Relaxed structures: P42/nmc HfO2(001) on Fd-3m ZnGa2O4(100)

5 cells of HfO2(001) on 2 of ZnGa2O4(100), with [2-10] along [001]; the film is strained by +4.4% and +4.4% in the plane and −1.6% along its normal. The learned potential PET-MAD placed the film on the substrate, for up to three pairs of terminations. DFT then relaxed up to 6 Å on each side of the interface, with the rest of the substrate held and the rest of the film rigid, and the same atoms of each slab alone.

The interface (36 Ga, 35 Hf, 142 O and 18 Zn atoms), relaxed in r2SCAN+rVV10:
231
Lattice="5.8848 5.8848 0 -5.8848 5.8848 0 0 0 50.4" pbc="T T F"
O 1.332 3.342 6.564
O 1.332 9.227 6.564
Ga -0.07 4.226 7.036
O -1.476 5.254 6.952
O 4.409 5.254 6.952
Ga -0.07 10.111 7.036
Zn 2.412 2.984 8.032
Zn 2.412 8.868 8.032
Ga -1.542 5.882 8.753
Ga 4.343 5.882 8.753
O -0.055 1.241 8.882
O -0.055 7.126 8.882
O 0.041 4.487 8.968
O -3.038 7.221 8.97
O 2.846 7.221 8.97
O 0.041 10.371 8.968
O -3.064 4.586 9.108
O 2.821 4.586 9.108
Ga -4.55 5.909 9.198
Ga 1.335 5.909 9.198
Zn -0.014 2.815 10.035
Zn -0.014 8.7 10.035
O -1.639 5.894 10.914
O 4.246 5.894 10.914
O -1.614 2.94 11.15
Ga -2.931 4.426 11.066
Ga 2.954 4.426 11.066
O -4.287 5.915 11.076
O 1.597 5.915 11.076
Ga -2.916 7.355 11.065
Ga 2.969 7.355 11.065
O -1.614 8.825 11.15
O 1.618 2.926 11.15
O 1.618 8.811 11.15
Zn -0.081 5.884 12.11
Zn 5.804 5.884 12.11
O -2.942 4.279 13.045
O 2.942 4.279 13.045
O -2.942 7.49 13.045
O 2.942 7.49 13.045
Ga -1.471 2.942 13.14
Ga 1.471 2.942 13.14
Ga -1.471 8.827 13.14
Ga 1.471 8.827 13.14
O 0 1.605 13.235
O 0 4.279 13.235
O 0 7.49 13.235
O 0 10.164 13.235
Zn -2.942 5.885 14.18
Zn 2.942 5.885 14.18
O -1.337 2.942 15.126
O 1.337 2.942 15.126
O -1.337 8.827 15.126
O 1.337 8.827 15.126
Ga 0 1.471 15.22
Ga 0 4.414 15.22
Ga 0 7.356 15.22
Ga 0 10.298 15.22
O -4.548 5.885 15.315
O -1.337 5.885 15.315
O 1.337 5.885 15.315
O 4.548 5.885 15.315
Zn -2.942 2.942 16.261
Zn 2.942 2.942 16.261
O 0 1.337 17.206
O 0 4.548 17.206
O 0 7.222 17.206
O 0 10.433 17.206
Ga -4.414 5.885 17.301
Ga -1.471 5.885 17.301
Ga 1.471 5.885 17.301
Ga 4.414 5.885 17.301
O -2.942 4.548 17.396
O 2.942 4.548 17.396
O -2.942 7.222 17.396
O 2.942 7.222 17.396
Zn 0 2.942 18.341
Zn 0 8.827 18.341
O -4.279 5.885 19.287
O -1.605 5.885 19.287
O 1.605 5.885 19.287
O 4.279 5.885 19.287
Ga -2.942 4.414 19.382
Ga 2.942 4.414 19.382
Ga -2.942 7.356 19.382
Ga 2.942 7.356 19.382
O -1.605 2.942 19.477
O 1.605 2.942 19.477
O -1.605 8.827 19.477
O 1.606 8.827 19.477
Zn 0.001 5.874 20.437
Zn 0.002 11.757 20.402
O -2.934 4.258 21.349
Ga -1.483 2.895 21.442
O 2.945 4.295 21.377
O -2.932 7.524 21.352
O 2.932 7.463 21.367
O 0.025 1.605 21.516
Ga 1.472 2.974 21.476
Ga 1.472 8.82 21.459
Ga -1.451 8.86 21.457
O 0.036 10.168 21.531
O -0.067 4.258 21.57
O -0.014 7.482 21.58
Zn -2.984 5.89 22.388
Zn 3.016 5.89 22.564
O -1.384 2.822 23.43
O -1.28 8.923 23.429
O 1.366 8.851 23.417
Ga 0.049 1.383 23.457
O 1.333 2.922 23.457
O 1.237 5.72 23.53
Ga -0.024 7.359 23.548
Ga -0.188 4.32 23.553
Ga 0.085 10.351 23.556
O -4.483 5.914 23.668
O 4.664 5.865 23.666
O -1.489 5.98 23.734
Zn 3.005 3.505 24.466
Zn 2.876 8.77 24.663
Ga -2.709 6.255 25.292
O 0.561 7.298 25.374
O -0.047 4.14 25.503
Ga 1.099 5.572 25.46
O -3.16 4.496 25.773
O -2.455 8.124 25.826
O 2.715 4.987 26.026
O -0.068 9.703 26.111
O -2.129 2.139 26.295
O -4.481 6.749 26.287
O -1.362 6.045 26.691
Hf -0.427 7.919 27.056
Hf -1.458 4.078 27.175
Hf -4.896 5.015 27.242
Hf 2.037 2.395 27.45
Hf 3.306 6.463 27.389
O 1.362 7.051 27.942
O 5.13 5.874 28.038
O 0.264 3.168 28.092
O -3.283 4.316 28.326
O -2.067 8.002 28.37
O 2.645 4.391 28.82
O 0.189 9.224 28.763
O -4.309 6.754 28.892
O -0.934 5.223 29.004
O 3.71 7.751 29.035
Hf 1.863 8.419 29.721
Hf -0.391 1.264 29.785
Hf 0.801 4.737 29.817
Hf -1.633 9.479 29.836
Hf -2.68 5.906 29.852
O 1.577 6.525 30.635
O 0.541 2.917 30.722
O 5.169 5.298 30.673
O -3.007 4.078 30.795
O -1.813 7.623 30.798
O 3.124 4.01 31.547
O 0.774 8.744 31.513
O -1.452 1.617 31.58
O -0.313 5.152 31.582
O -3.872 6.333 31.55
Hf -0.608 3.295 32.495
Hf -4.139 4.472 32.495
Hf 4.1 5.649 32.495
Hf 0.569 6.826 32.495
Hf -2.962 8.003 32.495
O 1.158 2.709 33.487
O -2.373 3.886 33.487
O 2.335 6.24 33.487
O -1.196 7.417 33.487
O -0.019 10.948 33.487
O -1.194 1.531 34.036
O 3.514 3.885 34.036
O -0.017 5.062 34.036
O -3.548 6.239 34.036
O 1.16 8.593 34.036
Hf 0.57 0.939 35.03
Hf 1.746 4.47 35.03
Hf -1.785 5.647 35.03
Hf 2.923 8.001 35.03
Hf -0.608 9.178 35.03
O 1.162 2.705 36.022
O -2.369 3.882 36.022
O 2.338 6.236 36.022
O -1.192 7.413 36.022
O -0.015 10.944 36.022
O -1.196 1.529 36.571
O 3.512 3.882 36.571
O -0.019 5.059 36.571
O -3.549 6.237 36.571
O 1.158 8.59 36.571
Hf -0.608 3.295 37.564
Hf -4.139 4.472 37.564
Hf 4.1 5.649 37.564
Hf 0.569 6.826 37.564
Hf -2.962 8.003 37.564
O 1.049 2.373 38.476
O -2.482 3.55 38.476
O 2.226 5.903 38.476
O -1.305 7.08 38.476
O -0.128 10.611 38.476
O -0.252 4.32 39.418
O -3.783 5.497 39.418
O 4.456 6.674 39.418
O 0.925 7.851 39.418
O -2.606 9.027 39.418
Hf 1.4 3.479 40.275
Hf -2.131 4.656 40.275
Hf -5.662 5.833 40.275
Hf 2.577 7.01 40.275
Hf -0.954 8.187 40.275
O 1.073 1.661 41.09
O -2.458 2.838 41.09
O 2.25 5.192 41.09
O -1.281 6.369 41.09
O -0.104 9.9 41.09
O 0.445 3.822 42.213
O -3.086 4.999 42.213
O 5.153 6.176 42.213
O 1.622 7.353 42.213
O -1.909 8.53 42.213
Hf 0.118 1.967 42.989
Hf 1.295 5.498 42.989
Hf -2.236 6.675 42.989
Hf 2.472 9.029 42.989
Hf -1.059 10.206 42.989
O -1.701 2.57 43.801
O 3.007 4.924 43.801
O -0.524 6.101 43.801
O -4.055 7.278 43.801
O 0.653 9.632 43.801

The strained slab of P42/nmc HfO2(001) alone (35 Hf and 70 O atoms), relaxed in r2SCAN+rVV10:
105
Lattice="5.8848 5.8848 0 -5.8848 5.8848 0 0 0 30.72" pbc="T T F"
O -1.834 2.857 6.605
O 2.874 5.211 6.605
O -0.657 6.388 6.606
O -4.188 7.565 6.605
O 0.52 9.919 6.606
Hf 2.308 3.51 7.412
Hf -1.223 4.686 7.412
Hf -4.754 5.864 7.412
Hf 3.485 7.04 7.412
Hf -0.046 8.217 7.412
O 0.453 3.827 8.186
O -3.078 5.005 8.186
O 5.161 6.181 8.186
O 1.63 7.358 8.186
O -1.901 8.535 8.186
O 2.624 4.426 9.315
O -0.907 5.603 9.315
O -4.438 6.78 9.315
O 3.801 7.957 9.315
O 0.27 9.133 9.316
Hf -0.431 1.241 10.125
Hf 0.746 4.772 10.125
Hf -2.785 5.949 10.125
Hf 1.923 8.302 10.125
Hf -1.608 9.48 10.125
O 0.425 2.945 10.978
O -3.106 4.122 10.978
O 5.133 5.299 10.978
O 1.602 6.476 10.978
O -1.929 7.653 10.978
O -1.533 1.627 11.916
O 3.175 3.981 11.917
O -0.356 5.158 11.916
O -3.887 6.335 11.916
O 0.821 8.689 11.916
Hf -0.603 3.28 12.826
Hf -4.134 4.457 12.826
Hf 4.105 5.634 12.826
Hf 0.574 6.811 12.826
Hf -2.957 7.988 12.826
O 1.163 2.694 13.819
O -2.368 3.871 13.819
O 2.34 6.225 13.819
O -1.191 7.402 13.819
O -0.014 10.933 13.819
O -1.189 1.516 14.367
O 3.519 3.87 14.367
O -0.012 5.047 14.367
O -3.543 6.224 14.367
O 1.165 8.578 14.367
Hf 0.575 0.924 15.361
Hf 1.752 4.455 15.361
Hf -1.779 5.632 15.361
Hf 2.929 7.986 15.361
Hf -0.602 9.163 15.361
O 1.167 2.69 16.354
O -2.364 3.867 16.354
O 2.344 6.221 16.354
O -1.187 7.398 16.354
O -0.01 10.929 16.354
O -1.19 1.514 16.902
O 3.518 3.868 16.902
O -0.013 5.045 16.902
O -3.544 6.222 16.902
O 1.164 8.576 16.902
Hf -0.603 3.28 17.895
Hf -4.134 4.457 17.895
Hf 4.105 5.634 17.895
Hf 0.574 6.811 17.895
Hf -2.957 7.988 17.895
O 1.054 2.358 18.808
O -2.477 3.535 18.808
O 2.231 5.889 18.808
O -1.3 7.066 18.808
O -0.123 10.596 18.808
O -0.247 4.305 19.749
O -3.778 5.482 19.749
O 4.461 6.659 19.749
O 0.93 7.836 19.749
O -2.601 9.013 19.749
Hf 1.405 3.464 20.607
Hf -2.126 4.641 20.607
Hf -5.657 5.818 20.607
Hf 2.582 6.995 20.607
Hf -0.949 8.172 20.607
O 1.078 1.646 21.421
O -2.453 2.823 21.421
O 2.255 5.177 21.421
O -1.276 6.354 21.421
O -0.099 9.885 21.421
O 0.45 3.807 22.544
O -3.081 4.984 22.544
O 5.158 6.161 22.544
O 1.627 7.338 22.544
O -1.904 8.515 22.544
Hf 0.123 1.953 23.32
Hf 1.3 5.484 23.32
Hf -2.231 6.66 23.32
Hf 2.477 9.014 23.32
Hf -1.054 10.191 23.32
O -1.696 2.555 24.132
O 3.012 4.909 24.132
O -0.519 6.086 24.132
O -4.05 7.263 24.132
O 0.658 9.617 24.132

The interface (36 Ga, 35 Hf, 142 O and 18 Zn atoms), relaxed in r2SCAN+rVV10:
231
Lattice="5.8848 5.8848 0 -5.8848 5.8848 0 0 0 50.4" pbc="T T F"
O 1.43 2.676 6.528
O -1.661 3.878 6.548
O 1.43 8.561 6.528
O -1.661 9.763 6.548
Ga -0.043 3.439 6.891
Ga -0.043 9.323 6.891
Zn -2.963 2.997 7.584
Zn 2.922 2.997 7.584
O 0.058 4.543 8.637
O 0.058 10.428 8.637
O -0.057 1.24 8.686
O -0.057 7.125 8.686
Ga -1.454 5.833 8.834
Ga 4.431 5.833 8.834
O -2.935 7.192 8.81
O 2.95 7.193 8.81
O -2.989 4.616 8.892
O 2.896 4.616 8.892
Ga -4.465 5.943 8.889
Ga 1.42 5.943 8.889
Zn 0.006 2.873 9.815
Zn 0.006 8.758 9.815
O -4.28 5.912 10.822
O -1.612 5.873 10.793
O 1.605 5.912 10.822
O 4.273 5.873 10.793
Ga -2.921 7.365 10.847
Ga 2.963 7.365 10.847
O -1.606 2.945 10.941
O 1.61 2.937 10.944
Ga -2.958 4.418 10.865
Ga 2.927 4.418 10.865
O -1.606 8.83 10.941
O 1.61 8.822 10.944
Zn -0.013 5.886 11.93
Zn 5.872 5.886 11.93
O -2.942 4.279 12.842
O 2.942 4.279 12.842
O -2.942 7.49 12.842
O 2.942 7.49 12.842
Ga -1.471 2.942 12.937
Ga 1.471 2.942 12.937
Ga -1.471 8.827 12.937
Ga 1.471 8.827 12.937
O 0 1.605 13.031
O 0 4.279 13.031
O 0 7.49 13.031
O 0 10.164 13.031
Zn -2.942 5.885 13.977
Zn 2.942 5.885 13.977
O -1.337 2.942 14.922
O 1.337 2.942 14.922
O -1.337 8.827 14.922
O 1.337 8.827 14.922
Ga 0 1.471 15.017
Ga 0 4.414 15.017
Ga 0 7.356 15.017
Ga 0 10.298 15.017
O -4.548 5.885 15.112
O -1.337 5.885 15.112
O 1.337 5.885 15.112
O 4.548 5.885 15.112
Zn -2.942 2.942 16.057
Zn 2.942 2.942 16.057
O 0 1.337 17.003
O 0 4.548 17.003
O 0 7.222 17.003
O 0 10.433 17.003
Ga -4.414 5.885 17.098
Ga -1.471 5.885 17.098
Ga 1.471 5.885 17.098
Ga 4.414 5.885 17.098
O -2.942 4.548 17.193
O 2.942 4.548 17.193
O -2.942 7.222 17.193
O 2.942 7.222 17.193
Zn 0 2.942 18.138
Zn 0 8.827 18.138
O -4.279 5.885 19.083
O -1.605 5.885 19.083
O 1.605 5.885 19.083
O 4.279 5.885 19.083
Ga -2.942 4.414 19.178
Ga 2.942 4.414 19.178
Ga -2.942 7.356 19.178
Ga 2.942 7.356 19.178
O -1.605 2.942 19.273
O 1.605 2.942 19.273
O -1.605 8.827 19.273
O 1.606 8.827 19.273
Zn -0.002 0.003 20.194
Zn 0 5.947 20.213
Ga 1.448 2.92 21.203
O -2.933 4.3 21.176
O 2.927 4.276 21.153
O -2.931 7.477 21.17
O 2.931 7.491 21.182
Ga -1.457 8.819 21.248
O -0.048 1.614 21.293
Ga -1.498 2.942 21.263
O -0.026 4.303 21.285
Ga 1.492 8.847 21.286
O 0.015 10.164 21.305
O 0.05 7.5 21.425
Zn 2.998 5.875 22.317
Zn -2.982 5.885 22.383
O 1.25 2.904 23.119
Ga -0.026 4.451 23.184
O -1.345 8.913 23.188
Ga 0.032 10.42 23.249
Ga -0.061 1.433 23.282
O -1.322 2.977 23.282
O 1.373 8.947 23.292
O 4.586 5.885 23.451
O -4.601 5.956 23.48
O -1.245 5.955 23.471
Ga 0.128 7.468 23.455
O 1.373 5.755 23.564
Zn -2.972 8.733 24.102
Zn -2.88 3.029 24.739
O -0.285 7.757 25.281
Ga 2.163 5.428 25.372
Ga -1.324 6.214 25.432
O 1.951 3.559 25.535
O -1.913 4.494 25.724
O 2.656 7.186 25.66
O -0.58 2.175 26.186
O -2.839 7.026 26.24
O 1.541 9.57 26.305
O 3.839 4.899 26.363
O 0.481 5.674 26.368
Hf -0.291 3.87 27.143
Hf 0.986 7.753 27.072
Hf -3.631 5.238 27.242
Hf 4.406 6.61 27.237
Hf -2.651 8.898 27.19
O -5.433 6.027 27.881
O -0.758 8.547 27.933
O 1.579 3.779 28.098
O -1.775 4.968 28.172
O 2.807 7.51 28.169
O -0.645 2.805 28.931
O 0.586 6.638 28.931
O -2.988 7.69 28.946
O -4.072 4.221 29.019
O 4.077 5.451 29.033
Hf -1.074 7.348 29.797
Hf 0.093 10.895 29.798
Hf 1.271 2.661 29.869
Hf -2.216 3.798 29.868
Hf 2.408 6.258 29.88
O 0.448 0.927 30.695
O 1.589 4.494 30.73
O -0.741 9.172 30.674
O -1.923 5.644 30.75
O 2.74 8.054 30.804
O -1.018 3.402 31.572
O 3.593 5.802 31.61
O 0.094 6.954 31.573
O -3.441 8.139 31.589
O 1.22 10.498 31.597
Hf 2.714 4.123 32.519
Hf -0.817 5.3 32.519
Hf -4.348 6.477 32.519
Hf 3.891 7.654 32.519
Hf 0.36 8.831 32.519
O -0.228 1.183 33.511
O 0.949 4.714 33.511
O -2.582 5.891 33.511
O 2.126 8.245 33.511
O -1.405 9.422 33.511
O 2.128 2.359 34.06
O -1.403 3.536 34.06
O 3.305 5.89 34.06
O -0.226 7.067 34.06
O 0.951 10.598 34.06
Hf 0.361 2.944 35.053
Hf -3.17 4.121 35.053
Hf 5.069 5.298 35.053
Hf 1.538 6.475 35.053
Hf -1.993 7.652 35.053
O -0.224 1.179 36.046
O 0.953 4.71 36.046
O -2.578 5.887 36.046
O 2.13 8.241 36.046
O -1.401 9.417 36.046
O 2.127 2.357 36.594
O -1.404 3.533 36.594
O 3.304 5.887 36.594
O -0.227 7.064 36.594
O 0.95 10.595 36.594
Hf 2.714 4.123 37.587
Hf -0.817 5.3 37.587
Hf -4.348 6.477 37.587
Hf 3.891 7.654 37.587
Hf 0.36 8.831 37.587
O -0.337 0.847 38.5
O 0.84 4.377 38.5
O -2.691 5.554 38.5
O 2.017 7.908 38.5
O -1.513 9.085 38.5
O -1.638 2.794 39.442
O 3.07 5.147 39.442
O -0.461 6.324 39.442
O -3.992 7.501 39.442
O 0.716 9.855 39.442
Hf 0.014 1.953 40.299
Hf 1.191 5.484 40.299
Hf -2.34 6.661 40.299
Hf 2.368 9.015 40.299
Hf -1.163 10.192 40.299
O 0.864 3.666 41.114
O -2.667 4.843 41.114
O 5.572 6.02 41.114
O 2.041 7.197 41.114
O -1.49 8.373 41.114
O -0.941 2.296 42.236
O 3.767 4.65 42.236
O 0.236 5.827 42.236
O -3.295 7.004 42.236
O 1.413 9.358 42.236
Hf -0.09 3.972 43.013
Hf -3.621 5.149 43.013
Hf 4.617 6.326 43.013
Hf 1.086 7.503 43.013
Hf -2.444 8.68 43.013
O 1.621 3.398 43.825
O -1.91 4.575 43.825
O -5.441 5.752 43.825
O 2.798 6.929 43.825
O -0.733 8.105 43.825
